Relaxed structures from a DFT study of Sn on O's site in free-standing monolayer SnO

They can include metastable forms and reference structures, such as a clean host or a free molecule. Learned potentials proposed many of the starting structures, and made any amorphous part.

A slab (O49Sn51, net moment 2 μB), relaxed in HSE06:
100
Lattice="18.8887 0 0 0 18.8887 0 0 0 18" pbc="T T F"
Sn 16.319 1.935 7.12
Sn 2.405 1.835 7.53
Sn 13.02 2.117 7.946
Sn 16.83 16.904 7.882
Sn 9.223 5.747 8.044
Sn 2.095 5.776 7.997
Sn 13.074 5.805 8.036
Sn 9.643 16.93 8.039
Sn 13.286 17.005 7.968
O 16.249 0.078 8.088
Sn 5.808 1.669 8.07
Sn 9.428 1.885 8.064
Sn 5.605 5.678 8.054
Sn 13.24 9.253 8.099
Sn 17.102 9.317 8.101
Sn 9.287 9.496 8.061
Sn 1.97 9.568 8.122
Sn 5.644 9.684 8.062
Sn 13.267 13 8.058
Sn 16.915 13.093 8.111
Sn 9.633 13.179 8.057
Sn 1.765 13.339 8.088
Sn 5.673 13.414 8.089
Sn 5.804 16.873 8.089
O 2.632 3.704 8.325
Sn 17.127 5.504 8.293
Sn 1.745 17.167 8.346
Sn 18.655 1.936 8.848
O 15.077 2.411 8.814
O 3.765 1.359 9.039
O 5.641 7.667 9.013
O 13.264 15.026 8.975
O 13.295 0.251 9.101
O 12.918 3.965 9.111
O 15.047 5.67 9.089
O 11.103 5.871 9.14
O 11.207 9.323 9.097
O 7.711 13.338 9.086
O 5.591 3.527 9.232
O 9.341 3.861 9.163
O 9.124 7.632 9.212
O 15.257 9.203 9.237
O 3.627 13.447 9.198
O 9.771 15.047 9.205
O 1.617 15.272 9.237
O 7.775 16.8 9.183
O 3.857 16.966 9.153
O 15.072 16.964 9.23
O 11.554 17.059 9.239
O 5.955 18.707 9.189
O 9.54 18.807 9.172
O 7.65 1.825 9.306
O 11.226 1.956 9.275
O 7.338 5.62 9.305
O 17.259 7.372 9.26
O 2.061 7.767 9.316
O 0.05 9.457 9.279
O 3.899 9.666 9.314
O 7.396 9.655 9.326
O 13.268 11.009 9.287
O 16.988 11.24 9.273
O 9.463 11.336 9.269
O 1.887 11.414 9.274
O 5.64 11.667 9.287
O 11.519 13.033 9.329
O 15.003 13.024 9.321
O 18.825 13.197 9.287
O 16.845 14.92 9.257
O 0.542 5.567 9.441
O 3.851 5.733 9.359
O 18.377 17.134 9.359
O 13.172 7.531 9.452
O 5.728 15.1 9.473
Sn 15.242 0.21 9.922
Sn 3.698 3.651 10.138
O 17.073 4.362 10.068
O 1.83 18.219 10.161
Sn 11.17 3.918 10.349
Sn 11.451 0.052 10.356
Sn 7.481 3.728 10.41
Sn 14.981 3.88 10.367
Sn 15.16 7.423 10.425
Sn 7.357 7.646 10.385
Sn 11.144 7.593 10.397
Sn 3.896 7.7 10.417
Sn 15.128 11.135 10.442
Sn 11.356 11.162 10.411
Sn 18.883 11.332 10.443
Sn 7.559 11.519 10.407
Sn 3.764 11.551 10.429
Sn 15.016 15.043 10.359
Sn 7.763 15.057 10.408
Sn 11.558 15.058 10.357
Sn 18.665 15.108 10.42
Sn 3.733 15.195 10.433
Sn 7.733 18.744 10.389
Sn 0.204 7.585 10.452
Sn 3.888 18.699 10.51
Sn 18.812 18.588 10.847
Sn 0.061 4.119 10.88

A slab (O49Sn51), relaxed in HSE06:
100
Lattice="18.8887 0 0 0 18.8887 0 0 0 18" pbc="T T F"
Sn 2.554 2.605 6.994
Sn 16.586 1.929 7.265
Sn 16.821 5.833 7.615
Sn 1.856 5.92 7.625
Sn 0.44 0.81 7.748
Sn 5.818 1.925 7.826
Sn 5.77 5.73 7.797
Sn 13.19 1.665 7.905
Sn 9.617 5.586 7.937
Sn 13.275 5.624 7.858
Sn 5.768 9.312 7.91
Sn 9.524 9.458 7.934
Sn 13.215 9.627 7.95
Sn 1.79 16.712 7.942
Sn 9.467 1.961 7.972
Sn 1.801 9.473 8.017
Sn 16.99 9.632 7.994
Sn 9.341 13.298 7.981
Sn 9.35 16.951 7.97
Sn 5.454 17.141 7.97
Sn 5.558 13.182 8.077
Sn 13.242 13.345 8.084
Sn 13.21 16.953 8.114
Sn 2.026 13.074 8.178
Sn 17.021 13.348 8.192
O 16.709 3.746 8.382
Sn 17.155 16.997 8.404
O 1.962 3.997 8.594
O 3.741 1.955 8.694
O 18.699 5.6 8.68
O 3.785 5.834 8.79
O 15.261 1.479 8.867
O 16.919 7.631 8.943
O 13.233 7.668 8.939
O 3.435 17.543 8.906
O 9.372 0.017 9.012
O 5.778 0.114 9.008
O 13.405 3.566 8.963
O 5.637 3.874 8.957
O 7.657 5.666 8.96
O 9.656 7.465 9.028
O 3.774 9.272 8.975
O 11.308 1.882 9.125
O 7.607 2.042 9.139
O 11.579 5.572 9.143
O 15.081 5.713 9.057
O 1.718 7.529 9.06
O 7.725 9.336 9.115
O 15.1 9.587 9.113
O 5.723 11.106 9.077
O 9.355 11.435 9.09
O 11.271 13.291 9.083
O 7.485 16.974 9.112
O 5.784 7.525 9.172
O 11.321 9.572 9.159
O 13.207 11.459 9.23
O 0.131 13.175 9.231
O 7.335 13.276 9.202
O 9.305 15.061 9.232
O 5.387 15.287 9.173
O 11.197 16.924 9.184
O 13.069 18.815 9.204
O 9.554 3.854 9.266
O 18.807 9.48 9.257
O 17.001 11.453 9.293
O 15.112 13.328 9.317
O 2.157 14.911 9.303
O 15.083 17 9.319
Sn 18.828 3.517 9.394
O 1.974 11.216 9.37
O 13.18 15.135 9.36
O 0.345 16.788 9.533
O 3.976 13.012 9.554
O 17.113 15.089 9.56
O 1.264 0.621 9.728
Sn 3.71 3.895 9.938
Sn 15.259 3.68 9.985
O 17.204 18.444 9.957
Sn 3.388 0.368 10.125
Sn 18.74 7.391 10.14
Sn 7.507 0.028 10.232
Sn 3.792 7.471 10.168
Sn 7.706 7.476 10.234
Sn 11.46 7.559 10.222
Sn 15.079 7.61 10.172
Sn 11.496 3.713 10.291
Sn 7.568 3.876 10.251
Sn 7.551 11.274 10.276
Sn 11.268 11.44 10.301
Sn 7.409 15.189 10.322
Sn 11.216 18.859 10.298
Sn 15.165 -0.001 10.44
Sn 3.916 11.02 10.4
Sn 15.078 11.398 10.403
Sn 11.204 15.106 10.379
Sn 18.885 11.284 10.455
Sn 15.065 15.152 10.546
Sn 0.183 14.904 10.569
Sn 3.847 14.908 10.552
Sn 0.092 18.366 11.006

A slab (O49Sn51, charge +1, net moment 1 μB), relaxed in HSE06:
100
Lattice="18.8887 0 0 0 18.8887 0 0 0 18" pbc="T T F"
Sn 2.455 2.679 7.008
Sn 16.657 1.98 7.429
Sn 0.48 0.647 7.645
Sn 1.668 5.955 7.836
Sn 5.774 2.039 7.935
Sn 5.708 5.654 7.92
Sn 13.24 1.677 8.045
Sn 16.916 5.854 7.959
Sn 5.764 9.21 8.006
Sn 9.482 2.002 8.12
Sn 9.68 5.537 8.072
Sn 13.418 5.548 8.053
Sn 9.56 9.306 8.067
Sn 1.836 9.514 8.125
Sn 13.219 9.583 8.117
Sn 16.863 9.737 8.141
Sn 9.276 13.273 8.099
Sn 1.897 16.61 8.07
Sn 9.254 17.113 8.082
Sn 5.507 17.206 8.101
Sn 2.097 13.004 8.237
Sn 5.674 13.102 8.177
Sn 13.058 13.393 8.181
Sn 13.127 16.964 8.193
Sn 16.954 13.36 8.255
Sn 17.121 16.9 8.465
O 1.552 3.886 8.594
O 3.632 2.063 8.715
O 17.092 3.604 8.756
O 3.52 5.736 8.912
O 15.333 1.484 9.011
O 7.654 5.594 8.991
O 5.662 0.265 9.137
O 13.368 7.562 9.095
O 16.867 7.755 9.115
O 3.825 9.242 9.109
O 5.801 11.041 9.143
O 9.377 11.258 9.145
O 3.491 17.509 9.057
O 9.323 0.14 9.242
O 11.371 1.887 9.242
O 7.558 2.141 9.213
O 13.511 3.521 9.18
O 5.534 3.915 9.204
O 7.692 9.157 9.19
O 0.183 13.158 9.247
O 9.189 15.198 9.203
O 5.496 15.255 9.246
O 11.119 17.035 9.244
O 11.672 5.506 9.268
O 15.257 5.582 9.311
O 18.655 5.774 9.271
O 9.692 7.348 9.25
O 5.687 7.352 9.272
O 1.663 7.673 9.263
O 11.393 9.435 9.321
O 18.745 9.644 9.261
O 13.082 11.528 9.305
O 11.088 13.327 9.3
O 14.987 13.418 9.296
O 2.275 14.871 9.307
O 15.071 16.922 9.348
O 7.396 17.148 9.315
O 13.129 18.803 9.328
O 9.597 3.843 9.448
O 15.013 9.67 9.389
O 7.43 13.192 9.386
O 2.039 11.205 9.509
O 16.902 11.57 9.46
O 13.021 15.184 9.493
O 1.224 0.572 9.612
O 4.075 12.966 9.626
O 0.396 16.707 9.587
O 17.12 15.036 9.663
Sn 18.85 3.783 9.982
Sn 3.568 3.858 10.044
O 17.207 18.347 9.99
Sn 3.396 0.415 10.151
Sn 15.344 3.556 10.232
Sn 3.724 7.434 10.297
Sn 7.669 7.355 10.342
Sn 11.231 0.007 10.436
Sn 7.424 0.177 10.4
Sn 7.578 3.905 10.397
Sn 11.529 7.465 10.391
Sn 15.098 7.636 10.392
Sn 18.713 7.694 10.398
Sn 7.591 11.152 10.376
Sn 11.206 11.388 10.426
Sn 7.406 15.24 10.431
Sn 11.546 3.69 10.461
Sn 3.986 10.99 10.512
Sn 18.873 11.368 10.535
Sn 14.96 11.534 10.531
Sn 11.053 15.201 10.476
Sn 15.172 18.809 10.525
Sn 0.172 14.847 10.637
Sn 3.932 14.857 10.613
Sn 14.96 15.145 10.613
Sn 0.121 18.34 10.992

A slab (O49Sn51, charge -1, net moment 1 μB), relaxed in HSE06:
100
Lattice="18.8887 0 0 0 18.8887 0 0 0 18" pbc="T T F"
Sn 2.399 1.766 7.198
Sn 16.491 2.026 7.204
Sn 5.779 1.682 7.831
Sn 13.111 2.098 7.834
Sn 2.029 5.707 7.802
Sn 16.873 16.96 7.813
Sn 9.443 1.889 7.888
Sn 5.567 5.615 7.866
Sn 9.251 5.726 7.872
Sn 13.083 5.808 7.892
Sn 13.22 9.273 7.923
Sn 17.093 9.334 7.914
Sn 9.272 9.482 7.893
Sn 5.645 9.634 7.9
Sn 13.25 13.04 7.901
Sn 9.625 13.19 7.892
Sn 1.796 13.34 7.917
Sn 5.669 13.394 7.924
Sn 5.803 16.858 7.891
Sn 9.64 16.945 7.87
Sn 13.332 17.062 7.866
Sn 1.964 9.547 7.951
Sn 16.922 13.125 7.953
O 16.343 0.12 8.101
O 2.563 3.668 8.102
Sn 17.148 5.47 8.227
Sn 1.736 17.204 8.244
O 3.779 1.373 8.836
Sn 18.886 1.84 8.806
O 15.115 2.415 8.832
O 5.641 7.622 8.845
O 13.258 15.056 8.843
O 12.909 3.952 8.934
O 11.179 9.334 8.929
O 7.716 13.334 8.925
O 5.984 18.715 8.927
O 13.341 0.239 9.025
O 5.559 3.55 9.019
O 9.373 3.849 8.998
O 14.987 5.697 8.981
O 11.123 5.871 9.005
O 9.126 7.607 9.027
O 15.24 9.244 9.035
O 3.651 13.42 9.038
O 9.771 15.066 9.026
O 7.767 16.795 9
O 3.906 16.972 8.989
O 9.516 18.819 9
O 7.64 1.854 9.1
O 11.25 1.925 9.096
O 7.35 5.584 9.083
O 3.791 5.714 9.131
O 17.222 7.407 9.068
O 0.03 9.476 9.09
O 3.904 9.63 9.137
O 13.238 11.03 9.107
O 9.451 11.337 9.087
O 16.979 11.272 9.097
O 1.906 11.397 9.1
O 5.655 11.637 9.112
O 14.982 13.04 9.148
O 18.854 13.192 9.084
O 1.671 15.258 9.08
O 15.107 16.965 9.136
O 11.546 17.092 9.078
O 2.022 7.769 9.151
O 7.401 9.622 9.168
O 11.499 13.054 9.171
O 16.863 14.9 9.155
O 0.459 5.566 9.264
O 13.155 7.585 9.288
O 5.736 15.079 9.288
O 18.433 17.092 9.284
Sn 15.279 0.24 9.897
Sn 3.625 3.541 9.893
O 16.989 4.547 10.102
O 1.907 18.12 10.117
Sn 11.437 0.064 10.207
Sn 7.455 3.717 10.207
Sn 11.184 3.899 10.181
Sn 3.865 7.631 10.221
Sn 7.353 7.591 10.195
Sn 11.143 7.605 10.232
Sn 11.34 11.17 10.233
Sn 7.557 11.502 10.233
Sn 15.025 15.043 10.227
Sn 7.747 15.064 10.229
Sn 11.543 15.084 10.194
Sn 7.703 18.767 10.18
Sn 14.957 3.951 10.319
Sn 15.157 7.468 10.252
Sn 0.178 7.576 10.277
Sn 15.116 11.151 10.252
Sn -0.001 11.336 10.251
Sn 3.772 11.516 10.252
Sn 18.71 15.09 10.286
Sn 3.734 15.201 10.257
Sn 3.933 18.72 10.324
Sn 0.007 4.069 10.744
Sn 18.883 18.574 10.802

A slab (O49Sn51, charge -1, net moment 1 μB), relaxed in HSE06:
100
Lattice="18.8887 0 0 0 18.8887 0 0 0 18" pbc="T T F"
Sn 2.539 2.531 6.977
Sn 16.539 1.974 7.156
Sn 16.925 5.808 7.61
Sn 1.824 5.891 7.576
Sn 0.347 0.879 7.812
Sn 5.766 1.853 7.804
Sn 5.7 5.725 7.77
Sn 1.54 17.019 7.759
Sn 13.184 1.749 7.865
Sn 9.544 5.572 7.938
Sn 13.327 5.625 7.864
Sn 9.448 2.008 7.963
Sn 5.718 9.342 7.952
Sn 9.464 9.411 7.977
Sn 13.216 9.534 7.974
Sn 1.857 9.603 7.978
Sn 17.056 9.676 8.006
Sn 9.352 13.255 8.029
Sn 9.407 16.948 8.029
Sn 5.262 17.081 8.004
Sn 13.217 13.244 8.108
Sn 13.139 16.996 8.084
Sn 1.96 13.3 8.209
Sn 16.899 13.333 8.209
O 16.825 3.716 8.365
Sn 5.465 13.263 8.372
Sn 17.068 16.955 8.387
O 1.944 3.94 8.526
O 3.706 1.893 8.717
O 18.752 5.612 8.737
O 15.246 1.51 8.813
O 3.724 5.83 8.764
O 3.306 17.631 8.75
O 5.562 3.852 8.895
O 7.563 5.64 8.943
O 1.702 7.577 8.926
O 17.049 7.694 8.928
O 5.807 0.015 8.966
O 9.418 0.099 8.997
O 13.466 3.645 8.95
O 15.205 5.742 9.017
O 13.261 7.625 9.034
O 3.74 9.276 8.958
O 13.019 -0.002 9.143
O 7.551 2.046 9.08
O 11.32 2 9.094
O 11.552 5.566 9.071
O 9.578 7.404 9.065
O 15.143 9.535 9.08
O 9.346 11.396 9.132
O 0.028 13.248 9.135
O 5.728 7.526 9.161
O 7.698 9.322 9.191
O 11.269 9.47 9.167
O 0.045 9.637 9.234
O 5.69 11.078 9.18
O 11.322 13.189 9.158
O 7.377 13.305 9.218
O 7.68 16.958 9.239
O 9.49 3.88 9.306
O 13.186 11.303 9.251
O 2.124 11.44 9.323
O 9.409 14.991 9.269
O 13.154 15.133 9.259
O 11.201 16.959 9.28
O 14.997 17.057 9.258
O 16.978 11.456 9.369
O 14.996 13.238 9.41
O 5.369 15.434 9.399
O 16.922 15.086 9.499
O 0.329 16.684 9.54
Sn 18.883 3.557 9.578
O 1.207 0.579 9.839
O 2.192 14.587 9.818
Sn 15.343 3.663 9.938
Sn 3.659 3.869 9.897
O 17.162 18.388 9.937
Sn 3.302 0.32 10.135
Sn 18.83 7.409 10.118
Sn 3.712 7.483 10.123
Sn 7.513 0.012 10.213
Sn 7.468 3.853 10.22
Sn 7.626 7.432 10.248
Sn 11.423 7.5 10.232
Sn 15.182 7.599 10.165
O 4.469 13.074 10.211
Sn 11.22 0.059 10.291
Sn 11.469 3.769 10.28
Sn 7.54 11.257 10.331
Sn 11.264 11.34 10.332
Sn 15.13 0.029 10.379
Sn 15.054 11.307 10.438
Sn 0.048 11.384 10.426
Sn 11.259 15.073 10.401
Sn 7.502 15.202 10.4
Sn 3.916 11.058 10.536
Sn 14.988 15.163 10.516
Sn 0.194 14.87 10.625
Sn 3.926 14.948 10.909
Sn 0.025 18.256 11.023

A slab (O49Sn51, charge -1, net moment 1 μB), relaxed in HSE06:
100
Lattice="18.8887 0 0 0 18.8887 0 0 0 18" pbc="T T F"
Sn 2.42 1.764 7.202
Sn 16.465 2.014 7.201
Sn 2.022 5.715 7.825
Sn 16.851 16.963 7.815
Sn 5.792 1.683 7.857
Sn 9.445 1.893 7.921
Sn 13.096 2.103 7.86
Sn 5.565 5.617 7.888
Sn 9.246 5.733 7.899
Sn 13.084 5.81 7.917
Sn 13.227 9.274 7.947
Sn 17.098 9.325 7.94
Sn 9.266 9.485 7.915
Sn 5.631 9.636 7.921
Sn 13.251 13.033 7.92
Sn 9.617 13.183 7.915
Sn 1.788 13.34 7.935
Sn 5.662 13.397 7.943
Sn 5.809 16.861 7.911
Sn 9.641 16.938 7.899
Sn 13.315 17.052 7.889
Sn 1.96 9.543 7.975
Sn 16.928 13.127 7.973
O 16.307 0.112 8.107
O 2.568 3.669 8.1
Sn 1.745 17.204 8.231
Sn 17.151 5.459 8.256
O 3.784 1.37 8.841
Sn 0.003 1.942 8.771
O 15.1 2.407 8.853
O 5.63 7.623 8.865
O 11.181 9.34 8.945
O 7.703 13.331 8.945
O 13.25 15.044 8.866
O 13.319 0.233 9.044
O 5.559 3.545 9.044
O 9.366 3.858 9.026
O 12.9 3.958 8.96
O 14.985 5.693 9.009
O 11.118 5.881 9.027
O 7.769 16.793 9.027
O 3.899 16.976 8.993
O 5.983 18.714 8.959
O 9.519 18.815 9.024
O 7.645 1.852 9.134
O 11.24 1.932 9.139
O 7.343 5.591 9.11
O 17.222 7.401 9.098
O 9.119 7.616 9.054
O 15.248 9.244 9.063
O 0.033 9.471 9.116
O 13.246 11.03 9.135
O 9.44 11.334 9.116
O 16.988 11.273 9.115
O 1.901 11.399 9.115
O 5.639 11.642 9.132
O 18.857 13.201 9.117
O 3.639 13.43 9.057
O 9.762 15.053 9.054
O 1.661 15.272 9.083
O 11.538 17.076 9.115
O 3.788 5.708 9.153
O 2.024 7.763 9.172
O 3.897 9.631 9.169
O 7.385 9.625 9.186
O 11.495 13.042 9.185
O 14.991 13.041 9.161
O 16.866 14.91 9.168
O 15.092 16.957 9.151
O 0.461 5.565 9.293
O 13.157 7.589 9.312
O 5.73 15.086 9.307
O 18.423 17.117 9.273
Sn 15.26 0.242 9.907
Sn 3.615 3.543 9.905
O 16.988 4.535 10.126
O 1.896 18.14 10.1
Sn 11.432 0.06 10.237
Sn 7.451 3.723 10.235
Sn 11.179 3.909 10.211
Sn 3.862 7.628 10.246
Sn 7.343 7.597 10.218
Sn 15.025 15.041 10.242
Sn 11.539 15.07 10.219
Sn 7.707 18.765 10.209
Sn 14.959 3.946 10.344
Sn 15.162 7.463 10.278
Sn 0.179 7.567 10.306
Sn 11.145 7.613 10.254
Sn 11.339 11.167 10.254
Sn 15.125 11.153 10.274
Sn -0.001 11.335 10.275
Sn 3.762 11.521 10.274
Sn 7.544 11.501 10.254
Sn 7.743 15.058 10.253
Sn 18.709 15.108 10.294
Sn 3.727 15.208 10.269
Sn 3.931 18.724 10.33
Sn 18.877 18.622 10.738
Sn 0.014 4.073 10.799

A slab (O49Sn51, charge -2), relaxed in HSE06:
100
Lattice="18.8887 0 0 0 18.8887 0 0 0 18" pbc="T T F"
Sn 2.254 1.822 7.231
Sn 16.631 1.961 7.232
Sn 2.056 5.767 7.739
Sn 16.83 16.904 7.741
Sn 5.715 1.728 7.78
Sn 9.442 1.891 7.845
Sn 13.17 2.054 7.78
Sn 5.564 5.603 7.841
Sn 9.261 5.691 7.824
Sn 13.108 5.78 7.811
Sn 13.207 9.275 7.844
Sn 17.07 9.343 7.829
Sn 9.269 9.463 7.825
Sn 5.69 9.614 7.839
Sn 13.196 13.058 7.839
Sn 9.617 13.209 7.826
Sn 1.814 13.329 7.83
Sn 5.678 13.396 7.845
Sn 5.777 16.89 7.811
Sn 9.624 16.98 7.824
Sn 13.322 17.069 7.841
O 16.182 0.012 7.939
O 2.703 3.77 7.938
Sn 1.979 9.55 7.892
Sn 16.906 13.122 7.893
Sn 17.225 5.454 8.178
Sn 1.661 17.216 8.179
O 3.754 1.421 8.805
O 15.131 2.363 8.804
O 12.922 3.924 8.834
O 5.692 7.622 8.802
O 13.194 15.05 8.803
O 5.962 18.746 8.834
O 14.982 5.68 8.91
O 11.143 5.849 8.935
O 11.164 9.323 8.861
O 15.215 9.266 8.95
O 7.721 13.349 8.86
O 7.742 16.821 8.934
O 3.903 16.99 8.91
O 13.347 0.198 9.021
Sn -0.002 1.891 8.999
O 7.613 1.882 9.031
O 11.271 1.9 9.032
O 5.539 3.585 9.02
O 9.397 3.827 8.965
O 7.373 5.562 9.044
O 17.192 7.432 8.977
O 9.138 7.582 8.955
O 0.007 9.507 8.972
O 13.195 11.032 9.031
O 9.443 11.336 8.99
O 16.95 11.291 9.038
O 1.934 11.38 9.038
O 5.69 11.64 9.032
O 18.878 13.164 8.974
O 3.669 13.405 8.95
O 9.747 15.09 8.956
O 1.692 15.239 8.979
O 11.512 17.11 9.044
O 9.487 18.843 8.965
O 3.788 5.798 9.086
O 3.958 9.636 9.06
O 7.431 9.614 9.124
O 14.927 13.036 9.061
O 11.455 13.058 9.124
O 15.097 16.874 9.088
O 0.468 5.647 9.193
O 13.156 7.585 9.188
O 2.031 7.857 9.168
O 16.854 14.815 9.169
O 5.729 15.085 9.189
O 18.417 17.025 9.196
Sn 15.323 0.228 9.821
Sn 3.563 3.554 9.82
Sn 11.228 3.873 10.108
O 17.009 4.596 10.06
Sn 7.383 7.573 10.145
Sn 11.502 15.099 10.145
O 1.877 18.074 10.062
Sn 7.656 18.797 10.108
Sn 11.436 0.073 10.171
Sn 7.448 3.709 10.17
Sn 15.174 7.457 10.154
Sn 0.161 7.608 10.22
Sn 11.165 7.585 10.151
Sn 3.89 7.671 10.184
Sn 11.314 11.162 10.158
Sn 15.083 11.153 10.171
Sn 18.887 11.335 10.159
Sn 3.802 11.518 10.17
Sn 7.572 11.51 10.158
Sn 14.995 15.001 10.186
Sn 7.72 15.086 10.151
Sn 18.724 15.064 10.222
Sn 3.712 15.214 10.155
Sn 15.011 3.949 10.258
Sn 3.875 18.722 10.258
Sn 0.068 4.147 10.766
Sn 18.818 18.525 10.768

A slab (O49Sn51, charge -2), relaxed in HSE06:
100
Lattice="18.8887 0 0 0 18.8887 0 0 0 18" pbc="T T F"
Sn 16.472 1.702 7.194
Sn 2.439 1.508 7.259
Sn 16.81 5.646 7.615
Sn 1.697 16.976 7.702
Sn 13.066 1.67 7.837
Sn 5.746 5.74 7.806
Sn 13.358 5.664 7.819
Sn 5.601 9.248 7.807
Sn 1.677 9.306 7.754
Sn 17.03 9.623 7.844
Sn 2.05 13.352 7.769
Sn 9.494 1.966 7.912
Sn 5.791 2.098 7.857
O 16.115 3.652 7.912
Sn 9.675 5.836 7.868
Sn 9.59 9.437 7.888
Sn 13.363 9.715 7.874
Sn 5.643 13.006 7.893
Sn 9.247 13.046 7.932
Sn 13.171 13.306 7.941
Sn 9.228 16.888 7.905
Sn 17.166 13.524 7.953
Sn 13.005 16.828 7.951
Sn 1.651 5.361 8.05
Sn 5.597 17.04 8.147
O 2.905 18.555 8.335
Sn 17.034 17.159 8.385
O 2.593 15.332 8.621
O 3.79 2.399 8.656
O 15.023 1.344 8.835
Sn 18.882 1.695 8.756
O 13.423 7.757 8.816
O 3.533 9.211 8.839
O 7.61 9.284 8.84
O 1.798 11.271 8.788
O 5.99 3.949 8.949
O 3.828 5.631 8.851
O 7.736 5.915 8.872
O 1.578 7.331 8.896
O 16.877 7.72 8.855
O 12.818 18.699 8.946
O 9.39 18.834 8.911
O 13.286 3.603 8.951
O 9.625 4.021 9.005
O 11.541 9.61 9.047
O 15.223 9.795 9.044
O 5.567 10.99 9.038
O 17.218 11.651 8.994
O 3.791 12.966 8.982
O 11.144 13.174 8.993
O 15.195 13.424 8.956
O 5.678 14.898 8.98
O 9.136 14.929 9.028
O 18.361 5.478 9.056
O 15.11 5.714 9.075
O 11.649 5.755 9.082
O 5.624 7.548 9.143
O 9.745 7.65 9.125
O 18.818 9.463 9.093
O 0.322 13.556 9.076
O 11.061 16.742 9.072
O 14.857 16.923 9.133
O 5.726 0.385 9.172
O 11.231 1.895 9.186
O 7.826 2.043 9.206
O 9.41 11.184 9.159
O 13.283 11.591 9.206
O 7.408 12.922 9.183
O 7.469 17.016 9.205
O 13.052 14.99 9.273
O 17.085 15.215 9.396
O 0.355 16.925 9.376
Sn 15.253 3.547 9.793
O 1.807 4.459 9.912
O 4.56 17.026 9.955
Sn 3.602 7.411 10.074
Sn 18.661 7.455 10.111
Sn 15.164 7.637 10.105
Sn 3.622 11.11 10.057
Sn 0.142 11.41 10.127
Sn 3.833 0.075 10.174
Sn 11.477 3.823 10.198
Sn 3.812 3.872 10.194
Sn 7.741 3.987 10.165
Sn 7.619 7.582 10.16
Sn 11.627 7.672 10.17
Sn 7.461 11.051 10.214
Sn 15.254 11.589 10.201
O 16.886 18.12 10.212
Sn 11.125 18.785 10.197
Sn 7.586 0.129 10.26
Sn 11.336 11.385 10.261
Sn 3.881 15.05 10.251
Sn 7.402 14.977 10.264
Sn 11.07 14.967 10.251
Sn 14.995 15.119 10.334
Sn 14.872 18.748 10.381
Sn 0.057 15.127 10.474
Sn 18.768 3.945 10.568
Sn 18.867 18.596 10.806

A slab (O49Sn51, charge +2, net moment 2 μB), relaxed in r2SCAN+rVV10:
100
Lattice="18.7767 0 0 0 18.7767 0 0 0 18" pbc="T T F"
Sn 2.34 2.641 7.034
Sn 0.438 0.395 7.533
Sn 16.542 1.983 7.528
Sn 5.776 2.014 7.949
Sn 1.608 5.967 7.931
Sn 5.677 5.624 7.965
Sn 13.113 1.714 8.138
Sn 9.617 5.503 8.138
Sn 13.331 5.514 8.15
Sn 16.855 5.832 8.057
Sn 5.693 9.183 8.102
Sn 9.484 9.248 8.118
Sn 9.224 13.195 8.138
Sn 9.212 17.034 8.133
Sn 5.478 17.058 8.139
Sn 9.433 1.972 8.211
Sn 13.176 9.501 8.184
Sn 13.021 13.304 8.214
Sn 1.894 16.394 8.167
Sn 13.058 16.883 8.216
Sn 1.82 9.493 8.293
Sn 16.799 9.671 8.274
Sn 5.608 13.032 8.283
Sn 2.095 12.915 8.439
Sn 16.898 13.263 8.356
Sn 17.033 16.803 8.52
O 3.591 2.064 8.632
O 1.486 3.813 8.557
O 17.051 3.537 8.83
O 3.463 5.66 8.979
O 15.211 1.544 9.074
O 7.587 5.549 9.055
O 3.463 17.36 9.11
O 5.545 0.273 9.205
O 5.501 3.854 9.243
O 13.307 7.485 9.203
O 16.805 7.679 9.246
O 9.323 11.196 9.199
O 7.501 2.084 9.286
O 13.396 3.526 9.333
O 5.624 7.289 9.334
O 9.599 7.316 9.33
O 7.613 9.118 9.271
O 3.796 9.2 9.28
O 5.749 11.003 9.265
O 11.051 13.249 9.331
O 9.153 15.131 9.255
O 5.447 15.175 9.33
O 11.088 16.949 9.286
O 9.275 0.122 9.371
O 11.3 1.871 9.37
O 11.564 5.487 9.357
O 15.205 5.515 9.396
O 18.595 5.707 9.393
O 1.662 7.621 9.391
O 11.333 9.367 9.366
O 13.035 11.443 9.352
O 0.161 13.094 9.431
O 14.925 13.339 9.38
O 15.022 16.849 9.375
O 7.33 17.066 9.355
O 13.086 18.709 9.398
O 1.17 0.628 9.461
O 9.515 3.805 9.527
O 14.947 9.581 9.51
O 18.647 9.58 9.454
O 7.394 13.139 9.461
O 2.225 14.784 9.544
O 12.977 15.111 9.519
O 16.809 11.492 9.591
O 2.022 11.155 9.725
O 17.019 15.002 9.725
O 0.378 16.656 9.656
O 4.053 12.914 9.805
O 17.119 18.381 9.917
Sn 3.426 0.416 10.121
Sn 0.013 3.694 10.063
Sn 3.548 3.802 10.079
Sn 15.254 3.544 10.355
Sn 7.609 7.312 10.427
Sn 3.705 7.355 10.415
Sn 7.356 0.164 10.49
Sn 7.508 3.869 10.476
Sn 11.44 7.435 10.486
Sn 15.02 7.577 10.522
Sn 7.561 11.096 10.472
Sn 11.155 11.319 10.481
Sn 11.018 15.108 10.525
Sn 7.387 15.151 10.506
Sn 11.179 18.76 10.546
Sn 11.448 3.691 10.591
Sn 18.617 7.623 10.566
Sn 14.862 11.465 10.64
Sn 15.067 18.719 10.575
Sn 3.991 10.93 10.7
Sn 18.739 11.308 10.737
Sn 14.879 15.073 10.678
Sn 0.164 14.815 10.787
Sn 3.946 14.807 10.788
Sn 0.129 18.377 10.966
